Relaxed structures from a DFT study of the reaction Et* → CH2=CH2* + H* (ligand's decomposition on a metal; following C2H6 → Et* + H) on bare Cu(111)

They can include metastable forms and reference structures, such as a clean host or a free molecule. Learned potentials proposed many of the starting structures, and made any amorphous part.

A slab (C2Cu64H5), relaxed in r2SCAN+rVV10 with the first 32 atoms held:
71
Lattice="10.07 0 0 -5.035 8.7209 0 0 0 22.5" pbc="T T F"
Cu 0 1.454 6
Cu 2.518 1.454 6
Cu 5.035 1.454 6
Cu 7.553 1.454 6
Cu -1.259 3.634 6
Cu 1.259 3.634 6
Cu 3.776 3.634 6
Cu 6.294 3.634 6
Cu -2.517 5.814 6
Cu 0 5.814 6
Cu 2.517 5.814 6
Cu 5.035 5.814 6
Cu -3.776 7.994 6
Cu -1.259 7.994 6
Cu 1.259 7.994 6
Cu 3.776 7.994 6
Cu 1.259 0.727 8.056
Cu 3.776 0.727 8.056
Cu 6.294 0.727 8.056
Cu 8.811 0.727 8.056
Cu 0 2.907 8.056
Cu 2.517 2.907 8.056
Cu 5.035 2.907 8.056
Cu 7.552 2.907 8.056
Cu -1.259 5.087 8.056
Cu 1.259 5.087 8.056
Cu 3.776 5.087 8.056
Cu 6.294 5.087 8.056
Cu -2.518 7.267 8.056
Cu 0 7.267 8.056
Cu 2.518 7.267 8.056
Cu 5.035 7.267 8.056
Cu 2.513 0 10.091
Cu 5.029 0.026 10.125
Cu 7.543 -0.001 10.093
Cu 10.064 0.005 10.101
Cu -1.264 2.188 10.092
Cu 1.249 2.189 10.091
Cu 3.774 2.187 10.11
Cu 6.287 2.184 10.101
Cu 7.519 4.349 10.132
Cu -0.008 4.369 10.089
Cu 2.53 4.354 10.125
Cu 5.028 4.364 10.102
Cu -1.263 6.542 10.091
Cu 1.247 6.542 10.09
Cu 3.764 6.546 10.094
Cu 6.29 6.545 10.092
Cu 2.484 1.446 12.1
Cu 7.577 1.441 12.105
Cu -0.006 1.462 12.137
Cu -1.266 3.638 12.122
Cu 1.246 3.641 12.129
Cu -2.528 5.821 12.124
Cu -0.012 5.818 12.132
Cu 2.504 5.828 12.13
Cu 5.027 5.857 12.106
Cu -3.782 8.002 12.137
Cu -1.269 7.996 12.128
Cu 1.255 7.992 12.129
Cu 3.768 8.001 12.138
Cu 5.045 1.458 12.195
Cu 6.25 3.618 12.217
Cu 3.775 3.657 12.195
C 5.045 2.922 13.927
H 4.918 1.853 14.188
H 4.063 3.36 14.191
H 7.076 3.054 14.748
H 6.215 4.591 14.745
C 6.094 3.514 14.883
H 5.789 3.346 15.922

A slab (C2Cu64H5), relaxed in r2SCAN+rVV10 with the first 32 atoms held:
71
Lattice="10.07 0 0 -5.035 8.7209 0 0 0 22.5" pbc="T T F"
Cu 0 1.454 6
Cu 2.518 1.454 6
Cu 5.035 1.454 6
Cu 7.553 1.454 6
Cu -1.259 3.634 6
Cu 1.259 3.634 6
Cu 3.776 3.634 6
Cu 6.294 3.634 6
Cu -2.517 5.814 6
Cu 0 5.814 6
Cu 2.517 5.814 6
Cu 5.035 5.814 6
Cu -3.776 7.994 6
Cu -1.259 7.994 6
Cu 1.259 7.994 6
Cu 3.776 7.994 6
Cu 1.259 0.727 8.056
Cu 3.776 0.727 8.056
Cu 6.294 0.727 8.056
Cu 8.811 0.727 8.056
Cu 0 2.907 8.056
Cu 2.517 2.907 8.056
Cu 5.035 2.907 8.056
Cu 7.552 2.907 8.056
Cu -1.259 5.087 8.056
Cu 1.259 5.087 8.056
Cu 3.776 5.087 8.056
Cu 6.294 5.087 8.056
Cu -2.518 7.267 8.056
Cu 0 7.267 8.056
Cu 2.518 7.267 8.056
Cu 5.035 7.267 8.056
Cu 2.506 0.001 10.099
Cu 5.028 0.001 10.094
Cu 7.544 0.029 10.131
Cu 10.061 0.001 10.096
Cu 1.251 2.186 10.091
Cu 3.766 2.188 10.092
Cu 6.286 2.183 10.105
Cu 8.795 2.18 10.109
Cu 5.052 4.348 10.134
Cu -0.012 4.362 10.097
Cu 2.513 4.369 10.091
Cu 7.535 4.358 10.11
Cu -1.265 6.543 10.093
Cu 1.258 6.544 10.091
Cu 3.769 6.544 10.092
Cu 6.282 6.543 10.095
Cu 4.985 1.436 12.099
Cu 0.004 1.45 12.119
Cu 2.5 1.456 12.133
Cu 1.255 3.639 12.129
Cu 3.75 3.64 12.124
Cu -1.236 3.655 12.122
Cu -2.53 5.834 12.113
Cu -0.006 5.825 12.127
Cu 2.511 5.821 12.134
Cu 5.027 5.813 12.13
Cu -3.791 7.996 12.137
Cu -1.274 7.994 12.137
Cu 1.242 7.986 12.124
Cu 3.766 8 12.131
Cu 7.533 1.484 12.227
Cu 6.3 3.596 12.259
C 6.886 2.631 14.036
H 7.24 1.595 14.215
H 5.856 2.61 14.409
H -1.281 3.587 14.563
H 7.382 4.617 14.801
C 7.738 3.587 14.873
H 7.713 3.298 15.931

A slab (C2Cu64H5), relaxed in r2SCAN+rVV10 with the first 32 atoms held:
71
Lattice="10.07 0 0 -5.035 8.7209 0 0 0 22.5" pbc="T T F"
Cu 0 1.454 6
Cu 2.518 1.454 6
Cu 5.035 1.454 6
Cu 7.552 1.454 6
Cu -1.259 3.634 6
Cu 1.259 3.634 6
Cu 3.776 3.634 6
Cu 6.294 3.634 6
Cu -2.518 5.814 6
Cu 0 5.814 6
Cu 2.518 5.814 6
Cu 5.035 5.814 6
Cu -3.776 7.994 6
Cu -1.259 7.994 6
Cu 1.259 7.994 6
Cu 3.776 7.994 6
Cu 1.259 0.727 8.056
Cu 3.776 0.727 8.056
Cu 6.294 0.727 8.056
Cu 8.811 0.727 8.056
Cu 0 2.907 8.056
Cu 2.518 2.907 8.056
Cu 5.035 2.907 8.056
Cu 7.552 2.907 8.056
Cu -1.259 5.087 8.056
Cu 1.259 5.087 8.056
Cu 3.776 5.087 8.056
Cu 6.294 5.087 8.056
Cu -2.518 7.267 8.056
Cu 0 7.267 8.056
Cu 2.518 7.267 8.056
Cu 5.035 7.267 8.056
Cu 2.515 0.004 10.092
Cu 5.032 0.003 10.091
Cu 7.541 0.002 10.09
Cu 10.058 0.004 10.092
Cu 1.251 2.183 10.101
Cu 3.771 2.181 10.093
Cu 6.287 2.214 10.132
Cu 8.802 2.181 10.092
Cu -0.004 4.368 10.093
Cu 2.507 4.368 10.094
Cu 5.028 4.365 10.103
Cu 7.546 4.364 10.102
Cu -1.285 6.533 10.126
Cu 3.789 6.532 10.127
Cu 6.286 6.54 10.111
Cu 1.252 6.55 10.091
Cu -0.01 1.454 12.138
Cu 2.509 1.454 12.138
Cu 5.024 1.458 12.124
Cu 7.546 1.457 12.123
Cu -1.235 3.619 12.106
Cu 1.249 3.637 12.14
Cu 3.734 3.619 12.106
Cu 0 5.818 12.13
Cu 2.499 5.818 12.131
Cu -3.786 8.027 12.101
Cu -1.265 8.001 12.129
Cu 1.25 8.002 12.133
Cu 3.764 8.001 12.13
Cu 6.285 3.678 12.216
Cu -2.518 5.803 12.197
Cu 5.017 5.803 12.199
C 6.277 5.084 13.93
H -2.923 5.716 14.194
H 5.415 5.727 14.195
H 7.144 3.235 14.737
H 5.382 3.254 14.747
C 6.27 3.876 14.881
H 6.28 4.219 15.922

A slab (C2Cu64H5), relaxed in r2SCAN+rVV10 with the first 32 atoms held:
71
Lattice="10.07 0 0 -5.035 8.7209 0 0 0 22.5" pbc="T T F"
Cu 0 1.454 6
Cu 2.518 1.454 6
Cu 5.035 1.454 6
Cu 7.553 1.454 6
Cu -1.259 3.634 6
Cu 1.259 3.634 6
Cu 3.776 3.634 6
Cu 6.294 3.634 6
Cu -2.517 5.814 6
Cu 0 5.814 6
Cu 2.517 5.814 6
Cu 5.035 5.814 6
Cu -3.776 7.994 6
Cu -1.259 7.994 6
Cu 1.259 7.994 6
Cu 3.776 7.994 6
Cu 1.259 0.727 8.056
Cu 3.776 0.727 8.056
Cu 6.294 0.727 8.056
Cu 8.811 0.727 8.056
Cu 0 2.907 8.056
Cu 2.517 2.907 8.056
Cu 5.035 2.907 8.056
Cu 7.552 2.907 8.056
Cu -1.259 5.087 8.056
Cu 1.259 5.087 8.056
Cu 3.776 5.087 8.056
Cu 6.294 5.087 8.056
Cu -2.518 7.267 8.056
Cu 0 7.267 8.056
Cu 2.518 7.267 8.056
Cu 5.035 7.267 8.056
Cu 2.508 0.003 10.098
Cu 5.028 0.02 10.117
Cu 7.545 0.02 10.117
Cu 10.065 0.003 10.099
Cu 1.252 2.186 10.09
Cu 3.778 2.18 10.112
Cu 6.287 2.181 10.1
Cu 8.796 2.18 10.11
Cu -0.007 4.367 10.088
Cu 2.51 4.367 10.09
Cu 5.042 4.354 10.118
Cu 7.532 4.354 10.117
Cu -1.265 6.545 10.09
Cu 1.252 6.544 10.086
Cu 3.768 6.545 10.09
Cu 6.287 6.546 10.096
Cu -0.002 1.456 12.129
Cu 2.501 1.456 12.128
Cu 1.25 3.64 12.132
Cu -1.233 3.658 12.114
Cu 3.732 3.658 12.115
Cu -2.528 5.817 12.121
Cu -0.01 5.822 12.131
Cu 2.509 5.822 12.132
Cu 5.027 5.817 12.12
Cu -3.786 7.996 12.136
Cu -1.272 7.998 12.129
Cu 1.25 7.967 12.109
Cu 3.772 7.997 12.13
Cu 5.022 1.474 12.191
Cu 7.547 1.474 12.192
Cu 6.283 3.591 12.218
C 6.293 2.203 13.933
H 5.423 1.571 14.194
H 7.156 1.561 14.195
H 5.425 4.05 14.744
H 7.187 4.033 14.751
C 6.3 3.41 14.885
H 6.292 3.065 15.925

A slab (C2Cu64H5), relaxed in r2SCAN+rVV10 with the first 32 atoms held:
71
Lattice="10.07 0 0 -5.035 8.7209 0 0 0 22.5" pbc="T T F"
Cu 0 1.454 6
Cu 2.518 1.454 6
Cu 5.035 1.454 6
Cu 7.553 1.454 6
Cu -1.259 3.634 6
Cu 1.259 3.634 6
Cu 3.776 3.634 6
Cu 6.294 3.634 6
Cu -2.517 5.814 6
Cu 0 5.814 6
Cu 2.517 5.814 6
Cu 5.035 5.814 6
Cu -3.776 7.994 6
Cu -1.259 7.994 6
Cu 1.259 7.994 6
Cu 3.776 7.994 6
Cu 1.259 0.727 8.056
Cu 3.776 0.727 8.056
Cu 6.294 0.727 8.056
Cu 8.811 0.727 8.056
Cu 0 2.907 8.056
Cu 2.517 2.907 8.056
Cu 5.035 2.907 8.056
Cu 7.552 2.907 8.056
Cu -1.259 5.087 8.056
Cu 1.259 5.087 8.056
Cu 3.776 5.087 8.056
Cu 6.294 5.087 8.056
Cu -2.518 7.267 8.056
Cu 0 7.267 8.056
Cu 2.518 7.267 8.056
Cu 5.035 7.267 8.056
Cu 2.512 0.005 10.092
Cu 10.06 0.006 10.096
Cu -1.259 2.189 10.086
Cu 1.253 2.188 10.092
Cu 3.766 2.183 10.086
Cu 6.285 2.184 10.089
Cu -0.005 4.366 10.082
Cu 2.525 4.354 10.114
Cu 5.027 4.367 10.091
Cu 7.527 4.356 10.118
Cu -1.265 6.549 10.091
Cu 3.763 6.546 10.096
Cu 6.288 6.546 10.097
Cu 1.248 6.566 10.124
Cu 2.493 8.714 10.128
Cu 5.048 0.014 10.163
Cu -0.007 1.462 12.13
Cu 2.487 1.454 12.119
Cu 7.573 1.488 12.089
Cu -1.267 3.642 12.134
Cu 1.248 3.639 12.127
Cu -2.533 5.821 12.134
Cu -0.036 5.791 12.101
Cu 2.515 5.807 12.115
Cu 5.03 5.836 12.12
Cu -3.787 8.003 12.138
Cu -1.29 7.997 12.12
Cu 3.783 8.001 12.12
Cu 5.016 1.485 12.172
Cu 3.763 3.643 12.189
Cu 6.282 3.648 12.186
Cu 1.245 8.001 12.328
H 5.024 2.926 13.13
C 1.908 7.611 14.392
C 0.719 8.3 14.429
H 1.931 6.533 14.523
H 2.853 8.13 14.522
H 5.742 0.654 14.58
H -0.218 7.777 14.584

A slab (C2Cu64H5), relaxed in r2SCAN+rVV10 with the first 32 atoms held:
71
Lattice="10.07 0 0 -5.035 8.7209 0 0 0 22.5" pbc="T T F"
Cu 0 1.454 6
Cu 2.518 1.454 6
Cu 5.035 1.454 6
Cu 7.553 1.454 6
Cu -1.259 3.634 6
Cu 1.259 3.634 6
Cu 3.776 3.634 6
Cu 6.294 3.634 6
Cu -2.517 5.814 6
Cu 0 5.814 6
Cu 2.517 5.814 6
Cu 5.035 5.814 6
Cu -3.776 7.994 6
Cu -1.259 7.994 6
Cu 1.259 7.994 6
Cu 3.776 7.994 6
Cu 1.259 0.727 8.056
Cu 3.776 0.727 8.056
Cu 6.294 0.727 8.056
Cu 8.811 0.727 8.056
Cu 0 2.907 8.056
Cu 2.517 2.907 8.056
Cu 5.035 2.907 8.056
Cu 7.552 2.907 8.056
Cu -1.259 5.087 8.056
Cu 1.259 5.087 8.056
Cu 3.776 5.087 8.056
Cu 6.294 5.087 8.056
Cu -2.518 7.267 8.056
Cu 0 7.267 8.056
Cu 2.518 7.267 8.056
Cu 5.035 7.267 8.056
Cu 2.508 0.001 10.097
Cu 5.032 0 10.089
Cu 7.545 0.004 10.09
Cu 10.059 0 10.092
Cu -1.267 2.201 10.113
Cu 1.248 2.183 10.095
Cu 3.769 2.183 10.095
Cu 6.285 2.205 10.136
Cu -0.005 4.366 10.078
Cu 2.506 4.372 10.086
Cu 5.043 4.355 10.132
Cu 7.524 4.352 10.132
Cu -3.767 6.533 10.115
Cu -1.266 6.545 10.083
Cu 1.233 6.535 10.113
Cu 3.77 6.545 10.089
Cu 5.005 1.434 12.113
Cu 7.555 1.448 12.119
Cu -0.006 1.451 12.128
Cu 2.499 1.452 12.138
Cu 1.262 3.63 12.123
Cu 3.721 3.633 12.101
Cu 2.506 5.823 12.124
Cu 5.019 5.835 12.119
Cu -3.787 8.003 12.129
Cu -1.27 8.015 12.124
Cu 1.251 7.996 12.127
Cu 3.765 8 12.132
Cu -1.233 3.638 12.154
Cu -2.512 5.836 12.164
Cu -0.003 5.823 12.179
Cu 6.244 3.621 12.333
H -1.251 5.086 13.104
C 6.322 2.949 14.428
C 5.95 4.27 14.432
H 5.581 2.164 14.537
H 4.908 4.551 14.542
H 7.356 2.66 14.584
H 6.682 5.054 14.59

A slab (C2Cu64H5), relaxed in r2SCAN+rVV10 with the first 32 atoms held:
71
Lattice="10.07 0 0 -5.035 8.7209 0 0 0 22.5" pbc="T T F"
Cu 0 1.454 6
Cu 2.518 1.454 6
Cu 5.035 1.454 6
Cu 7.553 1.454 6
Cu -1.259 3.634 6
Cu 1.259 3.634 6
Cu 3.776 3.634 6
Cu 6.294 3.634 6
Cu -2.517 5.814 6
Cu 0 5.814 6
Cu 2.517 5.814 6
Cu 5.035 5.814 6
Cu -3.776 7.994 6
Cu -1.259 7.994 6
Cu 1.259 7.994 6
Cu 3.776 7.994 6
Cu 1.259 0.727 8.056
Cu 3.776 0.727 8.056
Cu 6.294 0.727 8.056
Cu 8.811 0.727 8.056
Cu 0 2.907 8.056
Cu 2.517 2.907 8.056
Cu 5.035 2.907 8.056
Cu 7.552 2.907 8.056
Cu -1.259 5.087 8.056
Cu 1.259 5.087 8.056
Cu 3.776 5.087 8.056
Cu 6.294 5.087 8.056
Cu -2.518 7.267 8.056
Cu 0 7.267 8.056
Cu 2.518 7.267 8.056
Cu 5.035 7.267 8.056
Cu 2.509 0.001 10.095
Cu 5.033 0.001 10.092
Cu 7.547 0.002 10.084
Cu 10.061 0.003 10.092
Cu -1.264 2.205 10.112
Cu 1.249 2.184 10.095
Cu 3.771 2.185 10.098
Cu 6.285 2.201 10.129
Cu -0.007 4.366 10.082
Cu 2.512 4.37 10.092
Cu 5.042 4.354 10.13
Cu 7.521 4.351 10.139
Cu -3.763 6.537 10.112
Cu -1.265 6.543 10.082
Cu 1.236 6.536 10.11
Cu 3.769 6.548 10.083
Cu 5.009 1.432 12.116
Cu 7.57 1.435 12.104
Cu -0.005 1.458 12.13
Cu 2.495 1.451 12.127
Cu 1.26 3.632 12.121
Cu 3.735 3.638 12.118
Cu 2.514 5.824 12.124
Cu 5.02 5.855 12.102
Cu -3.784 8.004 12.132
Cu -1.269 8.012 12.122
Cu 1.256 8.001 12.126
Cu 3.769 8.001 12.135
Cu -1.251 3.642 12.169
Cu -2.516 5.832 12.17
Cu 0.008 5.828 12.17
Cu 6.245 3.617 12.327
H -1.219 5.124 13.093
C 5.391 3.126 14.376
H 5.364 2.045 14.473
H 4.438 3.641 14.467
C 6.571 3.812 14.481
H 7.506 3.288 14.644
H 6.58 4.884 14.64

A slab (C2Cu64H5), relaxed in r2SCAN+rVV10 with the first 32 atoms held:
71
Lattice="10.07 0 0 -5.035 8.7209 0 0 0 22.5" pbc="T T F"
Cu 0 1.454 6
Cu 2.518 1.454 6
Cu 5.035 1.454 6
Cu 7.552 1.454 6
Cu -1.259 3.634 6
Cu 1.259 3.634 6
Cu 3.776 3.634 6
Cu 6.294 3.634 6
Cu -2.518 5.814 6
Cu 0 5.814 6
Cu 2.518 5.814 6
Cu 5.035 5.814 6
Cu -3.776 7.994 6
Cu -1.259 7.994 6
Cu 1.259 7.994 6
Cu 3.776 7.994 6
Cu 1.259 0.727 8.056
Cu 3.776 0.727 8.056
Cu 6.294 0.727 8.056
Cu 8.811 0.727 8.056
Cu 0 2.907 8.056
Cu 2.518 2.907 8.056
Cu 5.035 2.907 8.056
Cu 7.552 2.907 8.056
Cu -1.259 5.087 8.056
Cu 1.259 5.087 8.056
Cu 3.776 5.087 8.056
Cu 6.294 5.087 8.056
Cu -2.518 7.267 8.056
Cu 0 7.267 8.056
Cu 2.518 7.267 8.056
Cu 5.035 7.267 8.056
Cu 2.51 0.003 10.096
Cu 5.027 0.023 10.117
Cu 10.06 0.005 10.095
Cu -1.265 2.208 10.128
Cu 1.249 2.188 10.094
Cu 3.767 2.185 10.09
Cu 6.286 2.187 10.088
Cu -0.028 4.358 10.123
Cu 2.527 4.356 10.113
Cu 5.028 4.367 10.087
Cu -1.268 6.542 10.089
Cu 1.252 6.543 10.082
Cu 3.768 6.543 10.092
Cu 6.287 6.543 10.093
Cu 2.509 8.718 10.086
Cu 7.547 4.343 10.162
Cu -0.002 1.445 12.119
Cu 2.495 1.446 12.12
Cu 7.535 1.419 12.089
Cu 1.264 3.638 12.112
Cu -2.535 5.84 12.119
Cu 2.508 5.821 12.125
Cu 5.019 5.84 12.118
Cu 0.004 5.855 12.099
Cu -3.789 8 12.137
Cu -1.272 8.005 12.132
Cu 1.249 7.997 12.133
Cu 3.765 7.995 12.129
Cu 5.018 1.456 12.185
Cu 3.761 3.64 12.187
Cu 6.256 3.634 12.169
Cu -1.272 3.644 12.328
H 5.01 2.906 13.127
C -0.648 3.286 14.407
C -1.821 4.003 14.417
H -0.656 2.21 14.547
H 0.308 3.782 14.54
H 7.296 3.507 14.568
H -1.81 5.079 14.557
